Relaxed point defects in OsRuSi3 (Pbcn)

Each is one defect in a periodic cell, named by the atoms that it adds and removes. Nearby atoms may have rearranged, and its site needn't be the most stable one. Unless it was free, the lattice is the bulk crystal's, which may come from another functional.

Ru in place of one Si atom (Os16Ru17Si47, charge -5, atomic moments summing to 1 μB), loosely relaxed in r2SCAN:
80
Lattice="0 8.9355 -5.5682 0 8.9355 5.5682 11.1425 0 0" pbc="T T T"
Si 1.913 8.317 -5.101
Si 7.053 8.105 -4.974
Ru 11.076 9.258 -4.158
Ru 5.55 9.683 -4.155
Os 2.667 10.341 -4.15
Os 8.365 10.639 -4.095
Si 3.917 8.176 -3.359
Si 9.097 8.391 -3.256
Si 0.814 7.061 -3.058
Si 4.626 11.607 -3.102
Si 6.38 6.323 -2.491
Si 10.299 10.784 -2.467
Si 3.58 4.992 -2.339
Si 9.701 5.408 -2.189
Si 1.975 9.45 -2.163
Si 7.023 9.835 -2.186
Os 2.8 2.79 -1.638
Ru 5.653 4.158 -1.484
Os 2.705 7.201 -1.477
Ru 0.005 3.745 -1.376
Ru 5.535 8.252 -1.41
Ru 11.093 8.565 -1.361
Os 2.791 11.759 -1.433
Ru 11.121 12.699 -1.373
Ru 5.583 13.067 -1.419
Os 8.316 2.79 -1.301
Os 8.377 7.259 -1.307
Os 8.281 11.721 -1.315
Si 4.154 9.929 -0.584
Si 1.593 14.185 -0.613
Si 4.003 0.977 -0.537
Si 1.812 4.988 -0.472
Si 7.624 5.042 -0.503
Si 9.065 9.466 -0.461
Si 7.606 13.958 -0.489
Si 4.636 6.202 -0.397
Si 0.895 1.826 -0.257
Si 0.782 10.751 -0.326
Si 4.713 15.271 -0.32
Si 10.351 7.071 0.332
Si 6.425 11.59 0.343
Si 6.295 2.749 0.357
Si 10.313 16.056 0.357
Si 1.977 8.374 0.463
Si 3.566 12.844 0.506
Si 9.652 3.61 0.605
Ru 3.749 3.749 0.571
Si 6.609 7.532 0.643
Si 9.703 12.476 0.557
Os 2.847 6.289 1.344
Os 2.731 10.582 1.281
Ru 5.578 13.765 1.34
Os 2.822 15.078 1.306
Ru 0.057 5.143 1.406
Ru 5.772 5.148 1.381
Ru 11.133 9.297 1.421
Ru 5.601 9.613 1.385
Ru 11.126 14.099 1.391
Os 8.413 6.129 1.48
Os 8.432 10.661 1.481
Os 8.292 15.1 1.466
Si 1.799 3.645 1.991
Si 4.009 8.163 2.223
Si 9.064 8.391 2.209
Si 1.39 12.432 2.152
Si 7.58 3.941 2.315
Si 7.57 12.87 2.315
Si 0.838 7.124 2.444
Si 4.755 11.556 2.441
Si 3.652 5.012 3.123
Si 6.406 6.344 3.243
Si 10.317 10.754 3.152
Si 1.985 9.503 3.283
Si 9.802 5.479 3.374
Si 7.082 9.833 3.354
Os 2.728 7.25 4.108
Ru 5.557 8.305 4.219
Ru 0.002 8.576 4.195
Os 8.413 7.292 4.252
Si 9.163 9.518 5.106

Os in place of one Si atom (Os17Ru16Si47, charge +2), loosely relaxed in r2SCAN:
80
Lattice="0 8.9355 -5.5682 0 8.9355 5.5682 11.1425 0 0" pbc="T T T"
Si 2.057 8.338 -5.12
Os 2.862 10.479 -4.275
Ru 5.64 9.623 -4.201
Ru 0.098 9.33 -4.139
Os 8.45 10.621 -4.097
Os 0.895 11.923 -3.598
Si 4.071 8.096 -3.397
Si 9.195 8.374 -3.281
Si 4.774 11.576 -3.17
Si 0.841 7.122 -3.103
Si 6.405 6.316 -2.486
Si 10.301 10.745 -2.384
Si 3.509 13.934 -2.358
Si 3.582 5.036 -2.283
Si 1.971 9.485 -2.29
Si 9.655 5.322 -2.185
Si 7.096 9.813 -2.216
Si 9.571 14.214 -2.141
Os 2.719 11.73 -1.582
Os 2.888 2.785 -1.469
Os 2.749 7.282 -1.481
Ru 5.595 4.118 -1.425
Ru 5.58 8.252 -1.413
Ru 11.134 8.604 -1.354
Ru 5.521 13.029 -1.416
Os 8.34 2.812 -1.303
Ru 0.049 3.791 -1.283
Os 8.422 7.26 -1.313
Os 8.305 11.737 -1.307
Ru 0.01 12.728 -1.292
Si 1.412 5.528 -0.56
Si 4.086 9.858 -0.613
Si 1.533 14.28 -0.575
Si 7.539 5.063 -0.506
Si 9.12 9.482 -0.455
Si 7.515 13.957 -0.458
Si 0.914 1.77 -0.378
Si 4.75 6.298 -0.356
Si 4.74 15.227 -0.362
Si 0.798 10.789 -0.231
Si 6.428 2.646 0.308
Si 6.409 11.571 0.313
Si 10.342 16.006 0.293
Si 10.318 7.133 0.365
Si 3.601 12.83 0.421
Si 3.482 3.922 0.542
Si 2.02 8.408 0.486
Si 9.514 3.739 0.612
Si 7.031 7.991 0.574
Si 9.635 12.556 0.609
Si 7.042 16.904 0.574
Os 2.866 6.189 1.287
Os 2.75 10.636 1.289
Os 2.852 15.064 1.306
Ru 5.582 4.815 1.364
Ru 0.011 9.291 1.438
Ru 5.59 9.634 1.374
Ru 5.59 13.767 1.357
Ru 0.017 14.11 1.437
Ru 0.019 5.169 1.471
Os 8.346 6.107 1.471
Os 8.426 10.63 1.482
Os 8.337 15.071 1.47
Si 4.145 8.016 2.184
Si 1.555 12.565 2.229
Si 7.527 3.876 2.311
Si 9.134 8.394 2.318
Si 7.558 12.845 2.31
Si 4.763 11.587 2.424
Si 0.858 7.152 2.456
Si 6.402 6.275 3.1
Si 10.347 10.805 3.133
Si 2.052 9.481 3.25
Si 7.044 9.88 3.357
Os 2.749 7.24 4.072
Ru 5.604 8.232 4.147
Ru 0.022 8.606 4.208
Os 8.416 7.238 4.253
Si 4.221 9.898 4.934
Si 9.131 9.485 5.069

Os in place of one Si atom (Os17Ru16Si47, charge +4), loosely relaxed in r2SCAN:
80
Lattice="0 8.9355 -5.5682 0 8.9355 5.5682 11.1425 0 0" pbc="T T T"
Si 1.959 8.341 -5.1
Si 7.067 8.048 -4.981
Os 2.741 10.574 -4.277
Ru 0.021 9.354 -4.169
Ru 5.568 9.627 -4.165
Os 8.415 10.599 -4.101
Si 4.099 8.008 -3.375
Si 1.132 12.139 -3.409
Si 9.176 8.361 -3.281
Si 0.809 7.13 -3.15
Si 4.765 11.48 -2.977
Si 6.398 6.335 -2.472
Si 10.279 10.722 -2.398
Si 3.536 5.056 -2.269
Si 2.002 9.505 -2.271
Si 3.583 13.962 -2.312
Si 9.672 5.393 -2.214
Si 7.119 9.759 -2.192
Si 9.685 14.331 -2.193
Os 2.854 2.74 -1.451
Os 2.722 7.301 -1.472
Os 2.818 11.753 -1.479
Ru 0.013 3.805 -1.395
Ru 5.558 8.245 -1.381
Ru 11.137 8.561 -1.394
Ru 11.135 12.7 -1.391
Ru 5.57 13.055 -1.363
Os 8.282 2.806 -1.323
Ru 5.482 4.137 -1.278
Os 8.395 7.268 -1.315
Os 8.308 11.717 -1.308
Si 1.199 5.682 -0.635
Si 4.082 9.849 -0.583
Si 1.538 14.245 -0.615
Si 7.575 5.031 -0.492
Si 9.145 9.482 -0.461
Si 7.587 13.958 -0.482
Si 0.785 1.802 -0.415
Si 4.721 6.315 -0.34
Si 0.822 10.785 -0.289
Si 4.755 15.228 -0.31
Si 6.398 2.556 0.278
Si 6.405 11.568 0.326
Si 10.323 16.018 0.288
Si 10.285 7.133 0.365
Si 2.007 8.424 0.498
Si 3.602 12.856 0.478
Si 9.67 3.549 0.574
Os 3.503 3.932 0.623
Si 7.057 8.05 0.595
Si 9.663 12.511 0.584
Os 2.844 6.212 1.296
Os 2.736 10.64 1.31
Os 2.824 15.072 1.311
Ru 5.626 4.812 1.427
Ru 0.025 5.141 1.393
Ru 11.133 9.287 1.396
Ru 5.572 9.647 1.399
Ru 5.574 13.764 1.448
Ru 0.008 14.11 1.38
Os 8.309 6.131 1.472
Os 8.406 10.615 1.472
Os 8.317 15.092 1.465
Si 4.073 8.095 2.201
Si 1.533 12.562 2.215
Si 7.615 3.88 2.294
Si 9.134 8.391 2.311
Si 7.599 12.855 2.27
Si 4.741 11.599 2.434
Si 0.825 7.104 2.47
Si 6.424 6.297 3.135
Si 10.302 10.813 3.073
Si 1.97 9.496 3.232
Si 7.048 9.831 3.36
Os 2.751 7.268 4.088
Ru 5.589 8.223 4.177
Ru 11.137 8.591 4.182
Os 8.414 7.261 4.252
Si 4.023 9.693 4.97
Si 9.135 9.504 5.065

Os in place of one Si atom (Os17Ru16Si47, charge +6), loosely relaxed in r2SCAN:
80
Lattice="0 8.9355 -5.5682 0 8.9355 5.5682 11.1425 0 0" pbc="T T T"
Si 7.108 8.095 -4.998
Si 2.023 8.389 -5.013
Ru 11.134 9.263 -4.187
Ru 5.539 9.601 -4.186
Os 2.692 10.719 -4.214
Os 8.397 10.601 -4.11
Si 4.207 7.875 -3.355
Si 9.148 8.376 -3.257
Si 0.828 7.082 -3.077
Si 4.819 11.555 -3.128
Si 6.417 6.29 -2.469
Si 10.337 10.781 -2.51
Si 3.602 5.008 -2.323
Si 2.034 9.451 -2.291
Si 3.75 14.141 -2.278
Si 9.604 5.333 -2.219
Si 7.073 9.829 -2.206
Si 9.477 14.134 -2.153
Os 2.8 2.79 -1.478
Os 2.764 7.233 -1.465
Ru 0.088 12.737 -1.451
Ru 11.114 3.772 -1.373
Ru 5.563 4.086 -1.386
Ru 5.601 8.227 -1.391
Ru 0.018 8.593 -1.392
Os 2.865 11.661 -1.438
Ru 5.546 12.978 -1.379
Os 8.301 2.779 -1.339
Os 8.41 7.25 -1.32
Os 8.348 11.763 -1.321
Si 1.58 5.257 -0.67
Si 4.114 9.78 -0.569
Si 1.228 14.635 -0.579
Si 7.535 5.034 -0.498
Si 9.16 9.495 -0.502
Si 7.5 13.971 -0.457
Si 0.769 1.806 -0.343
Si 4.773 6.301 -0.325
Si 0.821 10.753 -0.314
Si 4.755 15.305 -0.232
Si 6.391 2.548 0.248
Si 10.311 7.087 0.278
Si 6.416 11.541 0.342
Si 10.278 16.052 0.347
Si 3.699 3.891 0.398
Si 1.988 8.381 0.449
Si 9.518 3.644 0.543
Si 3.571 12.83 0.495
Si 7.099 8.039 0.591
Si 9.616 12.527 0.607
Os 2.782 6.117 1.304
Os 2.745 10.596 1.309
Os 2.818 15.053 1.311
Ru 5.584 4.842 1.411
Ru -0.001 5.103 1.355
Ru 0.002 9.268 1.391
Ru 5.581 9.605 1.39
Ru 5.568 13.742 1.391
Ru 11.125 14.084 1.404
Os 8.341 6.098 1.46
Os 8.409 10.587 1.456
Os 8.305 15.072 1.464
Si 4.022 8.103 2.203
Si 1.508 12.526 2.181
Os 1.809 3.875 2.287
Si 7.521 3.855 2.281
Si 9.155 8.344 2.31
Si 7.558 12.823 2.284
Si 0.789 7.125 2.422
Si 4.745 11.537 2.467
Si 6.409 6.321 3.095
Si 10.313 10.775 3.073
Si 1.96 9.505 3.261
Si 7.053 9.811 3.358
Os 2.749 7.314 4.117
Ru 5.565 8.231 4.175
Ru 11.139 8.538 4.173
Os 8.396 7.23 4.252
Si 4.019 9.777 4.991
Si 9.157 9.491 5.067

Os in place of one Si atom (Os17Ru16Si47, charge -2), loosely relaxed in r2SCAN:
80
Lattice="0 8.9355 -5.5682 0 8.9355 5.5682 11.1425 0 0" pbc="T T T"
Si 2.028 8.317 -5.129
Os 2.878 10.42 -4.287
Ru 0.052 9.268 -4.152
Ru 5.631 9.6 -4.196
Os 8.424 10.581 -4.097
Si 3.997 8.131 -3.404
Si 9.165 8.367 -3.258
Si 4.747 11.575 -3.171
Si 0.834 7.121 -3.128
Si 6.388 6.268 -2.457
Si 10.354 10.841 -2.476
Si 3.572 5.005 -2.271
Si 1.938 9.505 -2.292
Si 3.447 13.871 -2.348
Si 9.629 5.299 -2.165
Si 7.037 9.813 -2.207
Os 2.912 2.748 -1.473
Os 2.733 7.264 -1.485
Os 2.783 11.666 -1.519
Ru 0.061 3.774 -1.36
Ru 5.615 4.093 -1.429
Ru 5.556 8.214 -1.406
Ru 11.116 8.583 -1.378
Ru 5.518 13.03 -1.41
Os 8.35 2.793 -1.299
Os 8.391 7.25 -1.318
Os 8.255 11.693 -1.311
Ru 11.078 12.719 -1.236
Si 1.249 5.647 -0.601
Si 4.068 9.816 -0.609
Si 1.458 14.281 -0.588
Si 7.585 5.006 -0.466
Si 9.12 9.507 -0.499
Si 7.556 13.937 -0.516
Si 4.712 15.196 -0.374
Si 0.908 1.817 -0.306
Si 4.724 6.254 -0.343
Si 0.793 10.769 -0.296
Si 6.43 2.652 0.348
Si 10.248 7.182 0.339
Si 6.388 11.566 0.308
Si 10.317 16.023 0.338
Si 3.574 12.819 0.43
Si 1.999 8.396 0.478
Si 3.319 3.883 0.605
Si 7.014 8.009 0.569
Si 9.593 12.565 0.6
Si 7.015 16.874 0.583
Si 9.812 3.422 0.67
Ru 11.076 5.291 1.34
Os 2.814 6.167 1.29
Os 2.737 10.603 1.302
Os 2.832 15.039 1.307
Ru 5.534 4.771 1.366
Ru 11.134 9.295 1.414
Ru 5.563 9.625 1.376
Ru 5.566 13.748 1.363
Os 8.271 6.16 1.479
Os 8.401 10.621 1.479
Ru 11.137 14.107 1.451
Os 8.313 15.041 1.467
Os 0.978 3.117 1.816
Si 4.085 8.019 2.19
Si 1.545 12.543 2.223
Si 7.597 3.915 2.291
Si 9.106 8.399 2.302
Si 7.533 12.826 2.32
Si 0.818 7.149 2.429
Si 4.751 11.583 2.416
Si 6.377 6.252 3.092
Si 10.347 10.777 3.126
Si 2.033 9.474 3.28
Si 9.805 5.49 3.375
Si 7.042 9.857 3.362
Os 2.715 7.21 4.071
Ru 5.582 8.215 4.147
Ru 0.006 8.583 4.194
Os 8.402 7.251 4.253
Si 4.271 9.928 4.94
Si 9.126 9.474 5.068

Os in place of one Si atom (Os17Ru16Si47, charge -4), loosely relaxed in r2SCAN:
80
Lattice="0 8.9355 -5.5682 0 8.9355 5.5682 11.1425 0 0" pbc="T T T"
Si 1.907 8.296 -5.073
Si 7.018 8.059 -4.974
Ru 11.071 9.255 -4.168
Ru 5.547 9.67 -4.168
Os 2.677 10.32 -4.14
Os 8.378 10.621 -4.1
Si 3.911 8.169 -3.355
Si 9.087 8.384 -3.261
Si 4.599 11.678 -3.208
Si 0.798 7.058 -3.052
Si 6.38 6.316 -2.462
Si 10.309 10.77 -2.466
Si 3.614 13.946 -2.405
Si 3.587 5.004 -2.269
Si 9.673 5.352 -2.193
Si 6.942 9.929 -2.21
Si 9.711 14.346 -2.196
Si 1.984 9.448 -2.147
Os 2.823 2.735 -1.645
Os 2.707 7.189 -1.454
Ru 0.017 3.736 -1.384
Ru 5.643 4.143 -1.447
Ru 5.55 8.261 -1.398
Ru 11.104 8.562 -1.362
Os 2.785 11.752 -1.445
Ru 11.11 12.694 -1.378
Ru 5.555 13.053 -1.402
Os 8.325 2.795 -1.306
Os 8.399 7.245 -1.309
Os 8.28 11.732 -1.32
Si 4.167 9.953 -0.597
Si 1.575 14.189 -0.607
Si 7.605 5.035 -0.473
Si 1.676 5.136 -0.451
Si 9.091 9.483 -0.494
Si 7.56 13.966 -0.49
Si 0.91 1.796 -0.283
Si 4.688 6.265 -0.329
Si 0.785 10.77 -0.308
Si 4.717 15.245 -0.325
Si 6.347 2.695 0.339
Si 10.336 7.074 0.345
Si 6.416 11.608 0.339
Si 10.299 16.045 0.351
Os 3.518 3.813 0.47
Si 1.981 8.387 0.467
Si 3.589 12.841 0.479
Si 9.722 3.519 0.603
Si 6.953 7.934 0.575
Si 9.681 12.484 0.565
Os 2.728 10.591 1.261
Os 2.812 15.05 1.329
Ru 5.679 4.962 1.395
Ru 0.019 5.147 1.422
Os 2.875 6.308 1.371
Ru 11.126 9.29 1.408
Ru 5.592 9.654 1.387
Ru 5.575 13.769 1.364
Ru 11.117 14.097 1.393
Os 8.335 6.168 1.481
Os 8.412 10.63 1.47
Os 8.285 15.084 1.472
Si 1.732 3.608 2.021
Si 1.506 12.55 2.147
Si 4.015 8.188 2.229
Si 7.59 3.933 2.288
Si 9.118 8.389 2.282
Si 7.564 12.859 2.315
Si 4.746 11.58 2.432
Si 0.837 7.111 2.461
Si 10.325 10.755 3.133
Si 6.397 6.334 3.155
Si 1.962 9.497 3.246
Si 7.041 9.866 3.375
Os 2.731 7.26 4.123
Ru 5.556 8.273 4.194
Ru 11.133 8.568 4.186
Os 8.397 7.271 4.262
Si 3.937 9.787 5.017
Si 9.148 9.496 5.096

Os in place of one Si atom (Os17Ru16Si47, charge +3, atomic moments summing to 1 μB), loosely relaxed in r2SCAN:
80
Lattice="0 8.9355 -5.5682 0 8.9355 5.5682 11.1425 0 0" pbc="T T T"
Si 1.957 8.337 -5.099
Si 7.063 8.049 -4.979
Os 2.714 10.557 -4.279
Ru 0.007 9.335 -4.171
Ru 5.57 9.634 -4.168
Os 8.414 10.602 -4.099
Si 4.089 8.025 -3.381
Si 1.162 12.152 -3.406
Si 9.163 8.361 -3.279
Si 0.81 7.126 -3.149
Si 4.726 11.527 -3.044
Si 6.393 6.33 -2.472
Si 10.281 10.721 -2.404
Si 3.509 5.034 -2.257
Si 2.002 9.496 -2.274
Si 3.581 13.95 -2.331
Si 9.667 5.384 -2.213
Si 7.096 9.78 -2.194
Si 9.692 14.336 -2.191
Os 2.85 2.728 -1.456
Os 2.718 7.294 -1.474
Os 2.814 11.747 -1.477
Ru 0.01 3.8 -1.393
Ru 5.558 8.245 -1.383
Ru 11.136 8.562 -1.394
Ru 11.134 12.698 -1.392
Ru 5.569 13.052 -1.371
Os 8.286 2.808 -1.319
Ru 5.485 4.137 -1.29
Os 8.397 7.262 -1.315
Os 8.309 11.715 -1.306
Si 1.216 5.66 -0.633
Si 4.09 9.857 -0.585
Si 1.546 14.235 -0.612
Si 7.572 5.031 -0.484
Si 9.141 9.479 -0.463
Si 7.583 13.955 -0.48
Si 0.791 1.801 -0.401
Si 4.72 6.312 -0.348
Si 0.821 10.783 -0.29
Si 4.751 15.22 -0.314
Si 6.402 2.582 0.297
Si 6.406 11.569 0.325
Si 10.322 16.018 0.295
Si 10.293 7.132 0.363
Si 2.009 8.427 0.493
Si 3.601 12.85 0.479
Si 9.674 3.55 0.579
Os 3.518 3.971 0.612
Si 7.053 8.04 0.594
Si 9.663 12.51 0.585
Os 2.845 6.226 1.301
Os 2.737 10.635 1.311
Os 2.827 15.068 1.314
Ru 5.665 4.837 1.424
Ru 0.032 5.141 1.393
Ru 11.133 9.287 1.395
Ru 5.576 9.646 1.399
Ru 5.578 13.758 1.439
Ru 0.006 14.107 1.381
Os 8.325 6.136 1.473
Os 8.408 10.614 1.474
Os 8.315 15.087 1.466
Si 4.076 8.099 2.207
Si 1.531 12.556 2.22
Si 7.62 3.886 2.303
Si 9.135 8.39 2.311
Si 7.596 12.851 2.273
Si 4.739 11.596 2.435
Si 0.827 7.108 2.469
Si 6.432 6.294 3.146
Si 10.304 10.808 3.078
Si 1.974 9.492 3.24
Si 7.042 9.84 3.366
Os 2.749 7.262 4.089
Ru 5.588 8.222 4.178
Ru 11.137 8.588 4.181
Os 8.416 7.261 4.256
Si 4.025 9.701 4.978
Si 9.138 9.504 5.069

Os in place of one Si atom (Os17Ru16Si47, charge +1, atomic moments summing to 1 μB), loosely relaxed in r2SCAN:
80
Lattice="0 8.9355 -5.5682 0 8.9355 5.5682 11.1425 0 0" pbc="T T T"
Si 2.057 8.327 -5.122
Os 2.888 10.442 -4.284
Ru 5.643 9.619 -4.198
Ru 0.096 9.325 -4.146
Os 8.441 10.608 -4.096
Os 0.974 11.954 -3.645
Si 4.048 8.115 -3.394
Si 9.201 8.377 -3.269
Si 4.777 11.572 -3.163
Si 0.842 7.123 -3.098
Si 6.403 6.312 -2.482
Si 10.328 10.802 -2.436
Si 3.499 13.912 -2.354
Si 3.584 5.032 -2.279
Si 1.962 9.498 -2.286
Si 9.656 5.333 -2.185
Si 7.091 9.81 -2.212
Si 9.574 14.237 -2.148
Os 2.75 11.713 -1.559
Os 2.89 2.783 -1.464
Os 2.746 7.277 -1.475
Ru 5.601 4.112 -1.427
Ru 5.578 8.245 -1.408
Ru 11.13 8.606 -1.362
Ru 5.529 13.03 -1.416
Os 8.343 2.81 -1.305
Ru 0.045 3.797 -1.287
Os 8.419 7.262 -1.313
Os 8.302 11.738 -1.311
Ru 11.133 12.749 -1.289
Si 4.083 9.846 -0.607
Si 1.517 14.291 -0.574
Si 7.549 5.053 -0.501
Si 1.406 5.523 -0.549
Si 9.129 9.5 -0.472
Si 7.519 13.957 -0.461
Si 0.909 1.781 -0.366
Si 4.748 6.29 -0.35
Si 4.739 15.224 -0.36
Si 0.798 10.797 -0.259
Si 6.428 2.644 0.311
Si 6.409 11.571 0.311
Si 10.338 16.012 0.302
Si 10.311 7.137 0.356
Si 3.597 12.829 0.428
Si 2.013 8.406 0.485
Si 9.553 3.683 0.628
Si 3.458 3.901 0.571
Si 7.033 8.001 0.573
Si 9.641 12.553 0.605
Si 7.048 16.912 0.578
Os 2.854 6.18 1.295
Os 2.747 10.631 1.296
Os 2.849 15.059 1.309
Ru 5.57 4.807 1.363
Ru 0.01 9.3 1.43
Ru 5.587 9.633 1.375
Ru 5.587 13.764 1.359
Ru 0.015 14.112 1.446
Ru 11.131 5.183 1.475
Os 8.327 6.121 1.47
Os 8.425 10.63 1.479
Os 8.333 15.072 1.47
Si 4.131 8.02 2.185
Si 1.552 12.561 2.232
Si 7.531 3.882 2.304
Si 9.137 8.395 2.313
Si 7.558 12.845 2.31
Si 4.762 11.587 2.424
Si 0.847 7.153 2.453
Si 6.398 6.27 3.098
Si 10.349 10.804 3.134
Si 2.048 9.482 3.257
Si 7.052 9.87 3.356
Os 2.746 7.235 4.072
Ru 5.603 8.228 4.144
Ru 0.02 8.605 4.206
Os 8.412 7.248 4.253
Si 4.232 9.895 4.928
Si 9.135 9.487 5.072

Os in place of one Si atom (Os17Ru16Si47, charge +5, atomic moments summing to 0.9 μB), loosely relaxed in r2SCAN:
80
Lattice="0 8.9355 -5.5682 0 8.9355 5.5682 11.1425 0 0" pbc="T T T"
Si 7.101 8.087 -4.996
Si 2.024 8.38 -5.015
Ru 11.137 9.265 -4.186
Ru 5.543 9.605 -4.185
Os 2.708 10.69 -4.222
Os 8.401 10.604 -4.108
Si 4.204 7.879 -3.357
Si 9.147 8.38 -3.255
Si 0.826 7.082 -3.081
Si 4.813 11.558 -3.119
Si 6.415 6.291 -2.468
Si 10.344 10.785 -2.508
Si 3.592 5.008 -2.316
Si 2.031 9.449 -2.289
Si 3.725 14.111 -2.272
Si 9.624 5.343 -2.21
Si 7.069 9.832 -2.203
Si 9.487 14.143 -2.157
Os 2.802 2.785 -1.481
Os 2.76 7.231 -1.462
Ru 11.117 3.763 -1.379
Ru 5.56 4.089 -1.385
Ru 5.595 8.229 -1.392
Ru 0.017 8.587 -1.391
Os 2.852 11.665 -1.441
Ru 0.086 12.734 -1.45
Ru 5.555 12.991 -1.377
Os 8.297 2.779 -1.337
Os 8.408 7.251 -1.319
Os 8.35 11.761 -1.321
Si 1.56 5.263 -0.657
Si 4.112 9.791 -0.571
Si 1.234 14.618 -0.586
Si 7.536 5.033 -0.499
Si 9.16 9.495 -0.501
Si 7.511 13.972 -0.457
Si 0.774 1.804 -0.345
Si 4.771 6.304 -0.322
Si 0.822 10.755 -0.316
Si 4.756 15.29 -0.247
Si 6.392 2.552 0.253
Si 10.304 7.087 0.289
Si 6.416 11.546 0.342
Si 10.28 16.055 0.35
Si 3.71 3.885 0.388
Si 9.526 3.65 0.541
Si 1.986 8.381 0.454
Si 3.565 12.831 0.493
Si 7.093 8.045 0.589
Si 9.631 12.524 0.602
Os 2.783 6.121 1.304
Os 2.744 10.592 1.314
Os 2.82 15.051 1.311
Ru 5.582 4.841 1.411
Ru 11.127 5.121 1.39
Ru 0.001 9.272 1.392
Ru 5.581 9.61 1.389
Ru 5.567 13.742 1.393
Ru 11.129 14.089 1.401
Os 8.328 6.106 1.46
Os 8.41 10.591 1.455
Os 8.307 15.075 1.468
Os 1.825 3.853 2.227
Si 4.022 8.108 2.2
Si 1.504 12.524 2.18
Si 7.523 3.861 2.283
Si 9.155 8.349 2.308
Si 7.566 12.828 2.283
Si 0.787 7.131 2.428
Si 4.745 11.541 2.462
Si 6.407 6.322 3.095
Si 10.31 10.773 3.078
Si 1.96 9.502 3.262
Si 7.054 9.81 3.356
Os 2.749 7.307 4.116
Ru 5.568 8.23 4.176
Ru 11.139 8.54 4.175
Os 8.397 7.235 4.253
Si 4.018 9.767 4.987
Si 9.155 9.492 5.068

Os in place of one Si atom (Os17Ru16Si47, charge -1, atomic moments summing to 0.9 μB), loosely relaxed in r2SCAN:
80
Lattice="0 8.9355 -5.5682 0 8.9355 5.5682 11.1425 0 0" pbc="T T T"
Si 2.044 8.307 -5.123
Os 2.881 10.408 -4.294
Ru 0.056 9.266 -4.157
Ru 5.63 9.601 -4.192
Os 8.422 10.579 -4.095
Si 4.005 8.12 -3.4
Si 9.169 8.362 -3.256
Si 4.747 11.573 -3.17
Si 0.829 7.114 -3.118
Si 6.389 6.272 -2.454
Si 10.357 10.833 -2.495
Si 3.461 13.878 -2.354
Si 3.575 5.014 -2.268
Si 1.931 9.507 -2.296
Si 9.612 5.274 -2.17
Si 7.042 9.814 -2.205
Os 2.902 2.757 -1.469
Os 2.73 7.267 -1.479
Os 2.767 11.68 -1.54
Ru 5.61 4.092 -1.426
Ru 5.556 8.22 -1.406
Ru 11.116 8.585 -1.373
Ru 5.517 13.029 -1.411
Os 8.353 2.803 -1.295
Ru 0.064 3.776 -1.289
Os 8.396 7.244 -1.314
Os 8.265 11.705 -1.317
Ru 11.088 12.734 -1.297
Si 1.281 5.631 -0.558
Si 4.065 9.827 -0.613
Si 1.48 14.267 -0.593
Si 7.575 5.012 -0.462
Si 9.119 9.508 -0.5
Si 7.539 13.94 -0.499
Si 0.91 1.741 -0.373
Si 4.714 15.202 -0.371
Si 4.725 6.263 -0.341
Si 0.787 10.787 -0.294
Si 6.431 2.65 0.347
Si 10.253 7.168 0.345
Si 6.391 11.565 0.305
Si 10.317 16.018 0.332
Si 3.58 12.817 0.42
Si 1.996 8.404 0.478
Si 3.347 3.883 0.606
Si 7.013 8.014 0.567
Si 9.604 12.561 0.581
Si 7.01 16.872 0.59
Si 9.782 3.44 0.688
Os 2.818 6.172 1.296
Os 2.733 10.615 1.295
Os 2.829 15.034 1.309
Ru 5.536 4.777 1.366
Ru 11.069 5.274 1.417
Ru 11.132 9.307 1.417
Ru 5.563 9.63 1.375
Ru 5.566 13.751 1.363
Os 8.266 6.164 1.48
Os 8.404 10.625 1.477
Ru 11.137 14.097 1.451
Os 8.315 15.042 1.469
Os 0.993 3.091 1.748
Si 4.102 8.011 2.189
Si 1.556 12.559 2.23
Si 7.582 3.913 2.289
Si 9.107 8.402 2.304
Si 7.531 12.824 2.317
Si 0.823 7.164 2.437
Si 4.747 11.587 2.414
Si 6.373 6.258 3.095
Si 10.342 10.797 3.123
Si 2.049 9.462 3.26
Si 9.71 5.452 3.391
Si 7.041 9.865 3.36
Os 2.718 7.21 4.068
Ru 5.583 8.221 4.149
Ru 0.004 8.594 4.196
Os 8.395 7.256 4.259
Si 4.289 9.949 4.934
Si 9.12 9.475 5.07
